Relaxed structures: Ia-3 La2O3(110) on I-42d CuBSe2(101)

1 cell of La2O3(110) on 3 of CuBSe2(101), with [1-1-1] along [1-3-1]; the film is strained by −1.3% and −3.0% in the plane and +2.5% along its normal. The learned potential PET-MAD placed the film on the substrate, for up to three pairs of terminations. DFT then relaxed up to 6 Å on each side of the interface, with the rest of the substrate held and the rest of the film rigid, and the same atoms of each slab alone.

The interface (24 B, 24 Cu, 40 La, 60 O and 48 Se atoms), relaxed in r2SCAN+rVV10:
196
Lattice="7.91 5.4954 0 -7.91 5.4954 0 0 0 51.2" pbc="T T F"
Se -3.314 2.655 6.722
Se 1.959 2.655 6.722
Se -0.678 8.151 6.722
Cu 0.083 1.523 6.991
Cu -2.554 7.018 6.991
Cu 2.72 7.018 6.991
Cu -5.023 3.924 7.774
Cu 0.25 3.924 7.774
Cu 5.524 3.924 7.774
Se -4.029 6.006 8.323
Se 1.244 6.006 8.323
Se 6.517 6.006 8.323
B -2.696 2.156 8.622
B 2.577 2.156 8.622
B -0.06 7.652 8.622
Se -1.565 3.82 9.251
Se 3.709 3.82 9.251
Se 1.072 9.315 9.251
B 0.003 0.025 9.82
B -2.634 5.52 9.82
B 2.639 5.52 9.82
Se 1.303 1.599 10.187
Se -1.333 7.095 10.187
Se 3.94 7.095 10.187
Cu -0.002 3.41 10.976
Cu -2.639 8.906 10.976
Cu 2.634 8.906 10.976
Se -3.711 5.089 11.552
Se 1.562 5.089 11.552
Se 6.835 5.089 11.552
Cu -5.273 6.781 12.126
Cu 0 6.781 12.126
Cu 5.273 6.781 12.126
Se -1.318 3.092 12.918
Se 3.955 3.092 12.918
Se 1.318 8.588 12.918
B -2.637 4.666 13.283
B 2.637 4.666 13.283
B 0 10.161 13.283
Se 1.075 0.86 13.861
Se -1.562 6.356 13.861
Se 3.712 6.356 13.861
B 0 2.55 14.44
B -2.637 8.046 14.44
B 2.637 8.046 14.44
Se -3.955 4.124 14.805
Se 1.318 4.124 14.805
Se -1.318 9.619 14.805
Cu -5.273 5.931 15.596
Cu 0 5.931 15.596
Cu 5.273 5.931 15.596
Se -1.075 2.125 16.175
Se -3.712 7.621 16.175
Se 1.562 7.621 16.175
Cu -2.637 3.815 16.753
Cu 2.637 3.815 16.753
Cu 0 9.311 16.753
Se -6.592 5.622 17.545
Se -1.318 5.622 17.545
Se 3.955 5.622 17.545
B 0 1.7 17.91
B -2.637 7.196 17.91
B 2.637 7.196 17.91
Se -4.198 3.39 18.488
Se 1.075 3.39 18.488
Se -1.562 8.886 18.488
B -5.305 5.069 19.061
B 0.002 5.077 19.062
B 5.277 5.084 19.067
Se -1.314 1.151 19.447
Se -3.986 6.642 19.414
Se 1.344 6.651 19.44
Cu 2.652 2.968 20.211
Cu -2.684 2.926 20.261
Cu -0.031 8.399 20.317
Se -1.083 4.625 20.767
Se 4.218 4.632 20.777
Se -6.412 4.665 20.773
Cu 2.846 6.416 21.335
Cu -2.781 6.15 21.357
Cu -0.079 0.844 21.478
Se 1.317 2.651 22.122
Se -1.508 7.968 22.078
Se -3.876 2.816 22.313
B 0.096 4.263 22.408
B 5.309 4.204 22.532
B -5.318 4.267 22.486
B 0.261 7.709 22.789
Se 1.194 5.944 22.971
Se 6.252 5.842 23.144
Se -4.326 5.913 23.112
B 2.453 2.324 23.857
Se 1.209 9.036 23.909
Se 4.054 3.627 24.036
B -2.9 3.369 24.076
Se -0.972 3.849 24.138
O 1.924 2.108 25.077
O -3.43 3.266 25.268
La 4.017 6.27 25.623
La 0.03 0.569 25.732
La 0.045 6.35 25.974
O -2.019 7.102 26.129
La -4.032 6.096 26.167
O 2.151 5.322 26.307
O -6.136 5.035 26.523
O 5.879 5.36 26.564
La 1.743 3.484 27.605
O 0.029 1.854 27.794
La -2.014 3.128 27.84
O -0.321 4.84 27.769
O 3.874 7.33 27.763
O 0.191 7.844 27.765
La -2.017 8.765 27.828
O -4.195 7.735 27.94
O -3.606 4.801 28.107
La 2.198 9.004 28.196
O 2.094 4.587 29.689
O 5.894 4.855 29.698
La 0.16 6.21 29.691
O -6.081 5.15 29.909
La 3.943 6.209 29.894
La -3.965 6.279 29.951
O -1.862 7.404 29.968
La -0.21 0.786 30.142
O -2.109 2.378 30.07
O 2.002 7.604 30.261
La -2.189 9.008 31.736
O -3.78 4.734 31.833
O -0.118 5.181 31.85
O -4.262 7.672 31.894
La 1.96 3.841 31.987
La 1.958 9.283 31.981
O 0.272 2.173 32.075
O 4.046 5.189 32.118
O -0.207 10.226 32.129
La -1.802 3.504 32.229
O 1.922 7.659 33.74
La -3.783 6.286 33.79
O -1.846 7.849 33.821
La -0.016 0.759 34.037
O -2.123 1.887 33.965
La -0.016 6.256 34.035
O -5.814 5.134 34.111
O 1.813 4.664 34.248
O -1.949 4.856 34.329
La 3.749 6.23 34.285
La 1.769 9.009 35.842
O 0.175 2.285 35.941
O -4.075 7.331 35.958
O -0.306 10.335 35.998
La -1.984 3.235 36.09
La -1.991 8.671 36.087
O 4.232 4.846 36.182
O 0.086 7.326 36.223
O 3.752 7.788 36.233
La 2.156 3.512 36.339
O -2.035 4.857 37.848
La 0.17 0.722 37.898
O -5.801 4.662 37.931
O 1.83 5.137 38.072
La -3.972 6.258 38.142
La 3.937 6.266 38.143
O -1.858 1.886 38.218
O 2.002 2.163 38.434
La -0.205 6.293 38.389
O -2.144 7.848 38.353
La -2.189 3.534 39.946
O 4.124 4.717 40.026
O -0.137 10.661 40.041
O 3.642 7.684 40.079
La 1.945 3.78 40.176
La 1.97 9.337 40.181
O -0.206 4.746 40.333
O -3.856 5.231 40.342
O 0.268 7.691 40.254
La -1.795 8.995 40.392
O 1.872 2.176 41.977
O -1.877 2.341 42.006
La 4.092 6.276 41.972
La -0.022 0.748 42.236
O -2.094 7.447 42.229
O 2.092 5.087 42.288
La 0.027 6.272 42.291
O -6.067 4.644 42.451
La -4.14 6.253 42.547
O 5.934 4.849 42.573
O -0.371 4.698 43.905
La 1.665 3.446 43.969
O 3.724 7.379 44.016
O 0.159 7.997 44.09
La -1.994 3.152 44.183
O -3.737 4.76 44.24
La -1.998 8.751 44.166
O 0.024 1.796 44.316
O -4.104 8.067 44.289
La 2.235 8.981 44.412

The strained slab of Ia-3 La2O3(110) alone (40 La and 60 O atoms), relaxed in r2SCAN+rVV10:
100
Lattice="7.91 5.4954 0 -7.91 5.4954 0 0 0 32" pbc="T T F"
O 1.47 2.486 6.598
O -2.296 2.745 6.648
La 3.82 6.767 6.652
O -2.518 7.472 6.838
La -0.412 1.191 6.864
O 1.722 5.809 6.92
La -0.413 6.737 6.905
O -6.583 5.117 7.133
La -4.662 6.628 7.067
O 5.429 5.377 7.228
La 1.386 3.959 8.434
O -0.678 5.295 8.643
O 3.474 7.727 8.692
O -0.246 8.159 8.661
La -2.392 3.621 8.815
La -2.437 9.095 8.766
O -0.327 2.248 8.938
O 3.313 2.65 8.917
O -4.125 5.241 8.955
La 1.753 9.419 9.077
O 1.697 5.038 10.648
O 5.462 5.231 10.58
La -0.223 6.604 10.648
O -6.508 5.522 10.82
La 3.534 6.632 10.874
La -4.404 6.668 10.883
O -2.275 7.76 10.935
La -0.635 1.19 11.112
O -2.552 2.75 11.083
O 1.572 8.024 11.182
La 5.307 3.903 12.678
O 3.234 2.567 12.835
O -4.194 5.125 12.775
O -0.532 5.571 12.792
La 1.547 4.231 12.929
La 1.545 9.673 12.922
O -0.142 2.564 13.016
O 7.29 5.121 13.071
O 3.632 5.58 13.06
La -2.215 3.894 13.171
La -4.197 6.676 14.732
O 1.508 8.049 14.682
O -2.26 8.239 14.763
O -2.537 2.277 14.907
La -0.43 1.149 14.979
La -0.43 6.646 14.977
O -6.228 5.524 15.053
O 1.399 5.054 15.19
La 3.336 6.621 15.227
O -2.363 5.246 15.271
La 1.355 9.399 16.784
O -0.239 2.675 16.883
O 7.19 5.23 16.94
O -4.489 7.721 16.899
La -2.398 3.625 17.031
La -2.405 9.061 17.029
O 3.819 5.236 17.124
O -0.327 7.716 17.165
O 3.338 8.178 17.175
La 1.743 3.902 17.28
La -0.243 1.112 18.84
O -2.449 5.247 18.79
O -6.215 5.052 18.873
O 1.416 5.527 19.014
La -4.386 6.648 19.084
La 3.524 6.656 19.085
O -2.272 2.276 19.16
La -0.619 6.684 19.331
O -2.558 8.239 19.295
O 1.588 2.553 19.376
La -2.603 3.924 20.888
O 3.71 5.107 20.968
O 7.359 5.556 20.983
O 3.228 8.074 21.02
La 1.531 4.17 21.118
La 1.557 9.727 21.123
O -0.145 8.081 21.195
O -0.62 5.136 21.275
O -4.27 5.622 21.284
La -2.209 9.386 21.334
O 1.458 2.567 22.919
O -2.291 2.732 22.948
La 3.678 6.666 22.914
La -0.436 1.138 23.178
O 1.679 5.477 23.23
La -0.386 6.662 23.233
O -2.508 7.837 23.171
O -6.481 5.034 23.393
O 5.52 5.239 23.515
La -4.554 6.643 23.489
O -0.785 5.088 24.847
La 1.251 3.837 24.91
O 3.31 7.769 24.958
O -0.255 8.387 25.032
La -2.408 3.542 25.125
La -2.412 9.141 25.108
O 3.392 2.962 25.231
O -4.151 5.15 25.182
O -0.39 2.186 25.258
La 1.821 9.371 25.354

The interface (24 B, 24 Cu, 40 La, 60 O and 48 Se atoms), relaxed in r2SCAN+rVV10:
196
Lattice="7.91 5.4954 0 -7.91 5.4954 0 0 0 51.2" pbc="T T F"
Se -3.991 6.02 6.75
Se 1.282 6.02 6.75
Se 6.555 6.02 6.75
Se -1.547 3.812 7.448
Se 3.727 3.812 7.448
Se 1.09 9.307 7.448
B -2.347 1.992 7.633
B -4.984 7.487 7.633
B 0.29 7.487 7.633
B -2.644 5.412 8.168
B 2.629 5.412 8.168
B -0.008 10.907 8.168
Se 1.237 1.632 8.563
Se -1.399 7.128 8.563
Se 3.874 7.128 8.563
Cu -0.058 3.471 9.296
Cu -2.695 8.966 9.296
Cu 2.579 8.966 9.296
Se -3.705 5.069 9.922
Se 1.568 5.069 9.922
Se 6.841 5.069 9.922
Cu -5.27 6.785 10.455
Cu 0.004 6.785 10.455
Cu 5.277 6.785 10.455
Se -1.321 3.096 11.271
Se 3.953 3.096 11.271
Se 1.316 8.592 11.271
B -2.639 4.658 11.646
B 2.634 4.658 11.646
B -0.002 10.153 11.646
Se 1.075 0.86 12.214
Se -1.562 6.356 12.214
Se 3.712 6.356 12.214
B 0 2.55 12.793
B -2.637 8.046 12.793
B 2.637 8.046 12.793
Se -3.955 4.124 13.158
Se 1.318 4.124 13.158
Se -1.318 9.619 13.158
Cu -5.273 5.931 13.949
Cu 0 5.931 13.949
Cu 5.273 5.931 13.949
Se -1.075 2.125 14.528
Se -3.712 7.621 14.528
Se 1.562 7.621 14.528
Cu -2.637 3.815 15.106
Cu 2.637 3.815 15.106
Cu 0 9.311 15.106
Se -6.592 5.622 15.898
Se -1.318 5.622 15.898
Se 3.955 5.622 15.898
B 0 1.7 16.263
B -2.637 7.196 16.263
B 2.637 7.196 16.263
Se -4.198 3.39 16.841
Se 1.075 3.39 16.841
Se -1.562 8.886 16.841
B -5.273 5.08 17.419
B 0 5.08 17.419
B 5.273 5.08 17.419
Se -1.318 1.158 17.784
Se -3.955 6.654 17.784
Se 1.318 6.654 17.784
Cu -2.637 2.965 18.576
Cu 2.637 2.965 18.576
Cu 0 8.461 18.576
Se 4.189 4.669 19.142
Se -1.094 4.645 19.177
Se -6.372 4.659 19.152
Cu -0.027 0.836 19.76
Cu -2.665 6.316 19.773
Cu 2.567 6.306 19.797
Se 1.296 2.669 20.474
Se 3.912 8.148 20.454
Se -1.317 8.152 20.461
B 5.286 4.199 20.843
B -5.312 4.198 20.892
B -0.024 4.185 20.927
Se -4.271 5.902 21.453
Se 0.965 5.92 21.516
Se 6.319 5.893 21.469
B -2.754 2.076 21.99
B 2.585 2.155 21.992
B -0.144 7.653 22.071
Se 4.012 3.627 22.355
Se -1.354 3.569 22.477
Se 1.31 9.193 22.476
Cu 2.916 5.65 22.637
Cu -2.418 5.646 22.765
Cu 0.247 0.299 22.905
Se 1.786 1.883 23.819
Se -1.005 7.173 23.839
Se 4.276 7.177 23.751
Cu -4.99 3.545 24.236
Cu -0.51 2.376 24.385
Cu -2.933 8.254 24.524
O 3.882 3.689 25.744
La 1.837 5.131 25.751
O -4.485 4.323 25.889
O -0.468 9.648 25.88
O -0.608 1.631 26.121
La -2.264 5.144 26.073
La 5.549 5.425 26.101
La -6.557 5.394 26.235
O -0.14 5.933 26.573
O 3.374 6.442 26.635
La -0.566 8.028 27.629
O 1.631 4.116 27.834
O -2.659 6.614 27.802
O -2.227 3.734 27.874
La 3.624 2.842 28.005
La 3.495 8.336 27.997
O -6.059 6.718 28.128
O 1.374 9.314 28.117
O 5.641 4.235 28.163
La -0.149 2.609 28.267
La -2.165 5.364 29.813
O 3.528 6.75 29.797
O -0.262 6.962 29.828
O -0.541 0.981 29.973
La 1.603 5.371 29.978
O -4.223 4.221 30.117
La -6.355 5.305 30.062
O 3.409 3.737 30.258
O -0.332 3.961 30.326
La 5.337 5.289 30.304
La 3.364 8.071 31.855
O 1.773 1.354 31.952
O -2.475 6.402 31.969
O 1.291 9.407 32.013
La -0.398 2.301 32.099
La -0.396 7.743 32.106
O 1.689 6.394 32.237
O 5.347 6.853 32.248
O -2.084 9.41 32.193
La -4.158 8.08 32.348
O -4.202 3.735 33.94
O -0.434 3.924 33.859
La -6.139 5.298 33.909
O 3.43 4.201 34.084
O -0.26 0.954 34.23
La -2.372 5.327 34.154
La 5.537 5.329 34.156
La 1.393 5.353 34.404
O -4.306 6.727 34.448
O -0.544 6.92 34.367
La -0.587 2.575 35.961
O 5.248 6.744 36.117
O -2.181 9.298 36.06
O 1.478 9.748 36.077
La 3.57 2.853 36.208
La 3.562 8.408 36.206
O -2.27 4.258 36.342
O 1.876 6.738 36.301
O 1.396 3.796 36.352
La -0.2 8.072 36.457
La 5.724 5.366 38.017
O -4.392 6.727 37.967
O -0.248 1.427 38.05
O -0.526 6.447 38.191
O 3.695 4.202 38.337
La -6.328 5.326 38.261
La 1.581 5.317 38.262
O -4.5 3.735 38.472
La -2.561 5.29 38.508
O -0.354 9.421 38.553
La 3.365 2.554 40.065
O 1.768 6.866 40.145
O 1.285 3.9 40.197
O 5.416 6.418 40.16
La -0.386 2.247 40.3
La -0.412 7.804 40.295
O -2.088 3.893 40.372
O -6.212 6.352 40.461
O -2.562 6.837 40.452
La 3.758 8.084 40.511
O 3.676 3.747 42.125
La 1.735 5.308 42.091
O -0.484 9.407 42.096
O -4.45 4.136 42.347
La -2.329 5.311 42.41
La 5.531 5.34 42.355
O -0.264 6.497 42.407
O -0.513 1.444 42.57
La -6.496 5.33 42.666
O 3.577 6.734 42.692
O -2.728 6.886 44.024
O 1.367 4.204 44.135
La -0.691 8.137 44.087
O -2.197 3.586 44.209
La 3.56 2.937 44.301
La 3.556 8.328 44.285
O 1.817 1.328 44.359
O 5.578 4.293 44.435
O 1.449 9.012 44.408
La -0.122 2.603 44.531

The interface (24 B, 24 Cu, 40 La, 60 O and 48 Se atoms), relaxed in r2SCAN+rVV10:
196
Lattice="7.91 5.4954 0 -7.91 5.4954 0 0 0 51.2" pbc="T T F"
Se -3.991 6.02 6.714
Se 1.282 6.02 6.714
Se 6.555 6.02 6.714
Se -1.547 3.812 7.412
Se 3.727 3.812 7.412
Se 1.09 9.307 7.412
B -2.347 1.992 7.598
B -4.984 7.487 7.598
B 0.29 7.487 7.598
B -2.644 5.412 8.132
B 2.629 5.412 8.132
B -0.008 10.907 8.132
Se 1.237 1.632 8.528
Se -1.399 7.128 8.528
Se 3.874 7.128 8.528
Cu -0.058 3.471 9.26
Cu -2.695 8.966 9.26
Cu 2.579 8.966 9.26
Se -3.705 5.069 9.886
Se 1.568 5.069 9.886
Se 6.841 5.069 9.886
Cu -5.27 6.785 10.419
Cu 0.004 6.785 10.419
Cu 5.277 6.785 10.419
Se -1.321 3.096 11.235
Se 3.953 3.096 11.235
Se 1.316 8.592 11.235
B -2.639 4.658 11.611
B 2.634 4.658 11.611
B -0.002 10.153 11.611
Se 1.075 0.86 12.178
Se -1.562 6.356 12.178
Se 3.712 6.356 12.178
B 0 2.55 12.757
B -2.637 8.046 12.757
B 2.637 8.046 12.757
Se -3.955 4.124 13.122
Se 1.318 4.124 13.122
Se -1.318 9.619 13.122
Cu -5.273 5.931 13.914
Cu 0 5.931 13.914
Cu 5.273 5.931 13.914
Se -1.075 2.125 14.492
Se -3.712 7.621 14.492
Se 1.562 7.621 14.492
Cu -2.637 3.815 15.07
Cu 2.637 3.815 15.07
Cu 0 9.311 15.07
Se -6.592 5.622 15.862
Se -1.318 5.622 15.862
Se 3.955 5.622 15.862
B 0 1.7 16.227
B -2.637 7.196 16.227
B 2.637 7.196 16.227
Se -4.198 3.39 16.805
Se 1.075 3.39 16.805
Se -1.562 8.886 16.805
B -5.273 5.08 17.384
B 0 5.08 17.384
B 5.273 5.08 17.384
Se -1.318 1.158 17.749
Se -3.955 6.654 17.749
Se 1.318 6.654 17.749
Cu -2.637 2.965 18.54
Cu 2.637 2.965 18.54
Cu 0 8.461 18.54
Se 4.195 4.645 19.142
Se -6.363 4.66 19.117
Se -1.105 4.674 19.111
Cu -0.057 0.811 19.728
Cu 2.588 6.293 19.741
Cu -2.678 6.343 19.752
Se 1.256 2.666 20.396
Se 3.926 8.129 20.422
Se -1.306 8.158 20.448
B -5.278 4.199 20.839
B -0.042 4.206 20.839
B 5.277 4.181 20.884
Se -4.286 5.918 21.435
Se 1.005 5.896 21.456
Se 6.317 5.886 21.475
B 2.491 2.136 21.928
B -2.744 2.091 21.978
B -0.071 7.636 22.011
Se 3.959 3.556 22.417
Se -1.407 3.696 22.352
Se 1.358 9.163 22.395
Cu 2.889 5.597 22.711
Cu -2.38 5.846 22.747
Cu 0.174 0.128 22.948
Se 1.576 1.84 23.685
Se 4.284 7.154 23.747
Se -0.871 7.345 23.823
Cu 2.836 8.991 24.21
Cu -0.159 3.291 24.276
Cu -3.231 7.766 24.378
La 1.447 5.766 25.849
O -4.404 4.087 25.861
O -0.1 3.973 26.021
La -2.215 5.272 25.999
La 5.662 5.436 26.032
O -0.103 10.251 26.004
O -3.779 7.055 26.064
O 3.431 4.753 26.339
La -5.972 5.778 26.273
O -0.572 6.651 26.689
O -2.224 1.579 27.643
O 1.931 6.932 27.8
La -0.043 8.529 27.81
O 1.633 1.904 27.974
La -4.196 2.969 28.019
La 3.727 3.021 27.965
O 5.802 4.169 28.068
O -2.377 4.524 28.228
La -0.414 3.006 28.268
O -6.042 4.454 28.325
La 5.5 5.75 29.834
O -3.966 6.992 29.922
O 3.446 4.435 29.986
O -0.303 7.484 29.974
O 0.072 4.431 30.142
La -6.124 6.055 30.084
La 1.759 6.096 30.073
O -0.413 1.492 30.203
O 3.854 7.431 30.203
La -1.975 5.782 30.278
O -6.18 4.427 31.826
La 3.935 3.054 31.876
O 5.872 4.617 31.907
La -0.208 3.022 32.123
O -2.315 4.15 32.05
La -0.208 8.52 32.121
O 1.904 1.902 32.197
O 1.621 6.927 32.334
O -2.141 7.119 32.415
La 3.557 8.494 32.371
La -6.333 5.777 33.928
O 3.643 4.099 34.043
O -0.017 4.549 34.027
O -0.498 1.608 34.084
La 5.727 5.439 34.173
La -2.176 5.498 34.175
O -4.35 4.556 34.319
O 4.041 7.109 34.268
O -0.105 9.589 34.309
La 1.965 5.775 34.424
O -2.227 7.12 35.934
O 1.917 1.43 36.017
La -0.022 2.985 35.983
La -4.164 3.034 36.229
La 3.746 3.026 36.228
O 1.638 7.4 36.157
O -2.05 4.15 36.303
O 5.574 4.616 36.439
O 1.81 4.426 36.52
La -0.397 8.557 36.475
La -2.381 5.776 38.034
O -0.31 1.949 38.149
O 3.938 6.998 38.132
O -4.454 4.44 38.192
La -6.141 6.104 38.285
La 1.767 6.051 38.279
O -0.398 6.994 38.428
O -4.056 7.453 38.417
O 0.08 9.932 38.373
La 5.917 5.767 38.528
O 1.747 4.409 40.017
La -3.966 3.062 40.088
O -2.041 4.621 40.102
La -0.219 3.021 40.316
O 5.593 4.14 40.267
La -0.193 8.537 40.311
O 1.909 7.409 40.373
La 3.551 2.992 40.54
O 1.618 1.426 40.554
O -2.141 1.61 40.61
La 1.575 5.808 42.108
O -0.466 7.118 42.237
O -4.275 4.131 42.251
O 0.004 10.016 42.264
La -2.208 5.518 42.356
La 5.765 5.499 42.423
O -0.162 4.112 42.488
O 3.566 4.544 42.532
O -3.918 7.181 42.562
La -6 5.849 42.754
O -2.116 1.736 43.978
O 1.996 6.963 44.061
La 0.064 8.491 44.11
O 1.606 2.208 44.309
La -4.189 3.067 44.316
La 3.731 3.141 44.299
O -2.081 9.347 44.362
La -0.503 3.164 44.537
O -2.298 4.632 44.512
O -6.074 4.364 44.56

The strained slab of Ia-3 La2O3(110) alone (40 La and 60 O atoms), relaxed in r2SCAN+rVV10:
100
Lattice="7.91 5.4954 0 -7.91 5.4954 0 0 0 32" pbc="T T F"
La 1.497 5.737 6.632
O -4.198 4.073 6.705
La -2.175 5.391 6.829
O -0.441 6.995 6.793
O -0.058 10.312 6.754
La 5.734 5.497 6.891
O 0.006 4.159 7.008
O 3.575 4.747 6.96
La -5.835 5.713 7.068
O -3.795 6.931 7.151
O -2.196 1.614 8.48
La -0.021 8.511 8.48
O 1.895 6.895 8.579
La 3.71 3.043 8.747
O 1.647 1.865 8.756
La -4.148 3.003 8.786
O 5.837 4.207 8.812
O -2.299 4.597 9.025
La -0.364 3.038 9.073
O -6.04 4.434 9.059
La 5.518 5.764 10.644
O -3.967 7.008 10.725
O -0.317 7.496 10.704
O 3.462 4.462 10.79
La -6.116 6.052 10.865
La 1.768 6.12 10.87
O -0.389 1.481 11.024
O 0.098 4.447 10.966
O 3.874 7.445 11.002
La -1.974 5.792 11.098
O -6.174 4.428 12.619
La 3.941 3.055 12.669
O 5.878 4.618 12.7
O -2.309 4.152 12.844
La -0.202 3.024 12.916
La -0.202 8.521 12.914
O 1.91 1.903 12.99
O 1.627 6.929 13.127
O -2.135 7.121 13.208
La 3.563 8.495 13.164
La -6.327 5.778 14.721
O 3.649 4.101 14.836
O -0.011 4.55 14.82
O -0.492 1.609 14.877
La 5.733 5.441 14.966
La -2.17 5.5 14.968
O -4.344 4.557 15.112
O 4.046 7.11 15.061
O -0.1 9.591 15.102
La 1.97 5.776 15.217
O -2.222 7.121 16.727
O 1.922 1.431 16.81
La -0.016 2.987 16.776
La -4.159 3.036 17.022
La 3.752 3.027 17.021
O 1.644 7.401 16.95
O -2.044 4.151 17.096
O 5.58 4.618 17.232
O 1.816 4.427 17.313
La -0.391 8.558 17.268
La -2.376 5.777 18.827
O -0.304 1.95 18.942
O 3.943 6.999 18.925
O -4.449 4.441 18.985
La -6.136 6.106 19.078
La 1.772 6.052 19.072
O -0.393 6.995 19.221
O -4.05 7.454 19.21
O 0.086 9.934 19.166
La 5.922 5.769 19.321
O 1.753 4.411 20.81
La -3.96 3.064 20.881
O -2.036 4.622 20.895
La -0.213 3.022 21.109
O 5.599 4.141 21.061
La -0.187 8.538 21.104
O 1.915 7.41 21.166
O 1.624 1.428 21.347
La 3.557 2.994 21.333
O -2.135 1.611 21.403
La 1.581 5.809 22.901
O -4.269 4.132 23.044
O -0.46 7.119 23.03
La -2.202 5.519 23.149
O 0.01 10.017 23.057
La 5.771 5.501 23.216
O -0.156 4.114 23.281
O 3.572 4.545 23.325
O -3.912 7.182 23.355
La -5.994 5.851 23.547
O -2.11 1.737 24.771
O 2.002 6.965 24.854
La 0.069 8.493 24.903
O 1.612 2.209 25.102
La -4.183 3.068 25.109
La 3.737 3.142 25.092
O -2.075 9.349 25.155
La -0.497 3.166 25.33
O -2.292 4.633 25.305
O -6.069 4.366 25.353
